Relaxed crystal structures

Ca2SnGe2 (P4/mbm), relaxed in r2SCAN:
{"group": "P4/mbm", "cell": {"a": 7.415, "c": 4.457}, "sites": [["Ca", "4g", 0.1772, 0.6772, 0], ["Sn", "2b", 0, 0, 0.5], ["Ge", "4h", 0.381, 0.881, 0.5]]}

Ta2BeGe2 (P4/mbm), relaxed in PBEsol:
{"group": "P4/mbm", "cell": {"a": 6.442, "c": 3.652}, "sites": [["Ta", "4g", 0.1623, 0.6623, 0], ["Be", "2b", 0, 0, 0.5], ["Ge", "4h", 0.3583, 0.8583, 0.5]]}

Ca2Ge3 (P4/mbm), relaxed in r2SCAN:
{"group": "P4/mbm", "cell": {"a": 7.189, "c": 4.437}, "sites": [["Ca", "4g", 0.1776, 0.6776, 0], ["Ge", "2b", 0, 0, 0.5], ["Ge", "4h", 0.3775, 0.8775, 0.5]]}

Ca2ZnGe2 (P4/mbm), relaxed in r2SCAN:
{"group": "P4/mbm", "cell": {"a": 7.013, "c": 4.555}, "sites": [["Ca", "4g", 0.1716, 0.6716, 0], ["Zn", "2b", 0, 0, 0.5], ["Ge", "4h", 0.3704, 0.8704, 0.5]]}

Ca2Ge2Bi (P4/mbm), relaxed in PBEsol:
{"group": "P4/mbm", "cell": {"a": 7.586, "c": 4.348}, "sites": [["Ca", "4g", 0.1769, 0.6769, 0], ["Bi", "2b", 0, 0, 0.5], ["Ge", "4h", 0.384, 0.884, 0.5]]}

Li3Ge2 (P4/mbm), relaxed in PBEsol:
{"group": "P4/mbm", "cell": {"a": 7.355, "c": 3.022}, "sites": [["Li", "4g", 0.1809, 0.6809, 0], ["Li", "2b", 0, 0, 0.5], ["Ge", "4h", 0.381, 0.881, 0.5]]}

Li2SnGe2 (P4/mbm), relaxed in r2SCAN:
{"group": "P4/mbm", "cell": {"a": 7.677, "c": 3.099}, "sites": [["Li", "4g", 0.1824, 0.6824, 0], ["Sn", "2b", 0, 0, 0.5], ["Ge", "4h", 0.3847, 0.8847, 0.5]]}

Li2Sn2Ge (P4/mbm), relaxed in r2SCAN:
{"group": "P4/mbm", "cell": {"a": 8.013, "c": 3.253}, "sites": [["Li", "4g", 0.1756, 0.6756, 0], ["Ge", "2b", 0, 0, 0.5], ["Sn", "4h", 0.3721, 0.8721, 0.5]]}

Ca2TlGe2 (P4/mbm), relaxed in r2SCAN:
{"group": "P4/mbm", "cell": {"a": 7.779, "c": 4.187}, "sites": [["Ca", "4g", 0.1819, 0.6819, 0], ["Tl", "2b", 0, 0, 0.5], ["Ge", "4h", 0.3901, 0.8901, 0.5]]}

Sr2InGe2 (P4/mbm), relaxed in PBEsol:
{"group": "P4/mbm", "cell": {"a": 7.448, "c": 4.761}, "sites": [["Sr", "4g", 0.1755, 0.6755, 0], ["In", "2b", 0, 0, 0.5], ["Ge", "4h", 0.3791, 0.8791, 0.5]]}

Ca2AlGe2 (P4/mbm), relaxed in r2SCAN:
{"group": "P4/mbm", "cell": {"a": 6.984, "c": 4.573}, "sites": [["Ca", "4g", 0.1739, 0.6739, 0], ["Al", "2b", 0, 0, 0.5], ["Ge", "4h", 0.3717, 0.8717, 0.5]]}

Y2BeGe2 (P4/mbm), relaxed in r2SCAN:
{"group": "P4/mbm", "cell": {"a": 6.823, "c": 4.336}, "sites": [["Y", "4g", 0.1765, 0.6765, 0], ["Be", "2b", 0, 0, 0.5], ["Ge", "4h", 0.37, 0.87, 0.5]]}

Y2HgGe2 (P4/mbm), relaxed in r2SCAN:
{"group": "P4/mbm", "cell": {"a": 7.335, "c": 4.167}, "sites": [["Y", "4g", 0.1795, 0.6795, 0], ["Hg", "2b", 0, 0, 0.5], ["Ge", "4h", 0.3802, 0.8802, 0.5]]}

Ca2AlGe2 (P4/mbm), relaxed in PBEsol:
{"group": "P4/mbm", "cell": {"a": 6.934, "c": 4.533}, "sites": [["Ca", "4g", 0.1736, 0.6736, 0], ["Al", "2b", 0, 0, 0.5], ["Ge", "4h", 0.3709, 0.8709, 0.5]]}
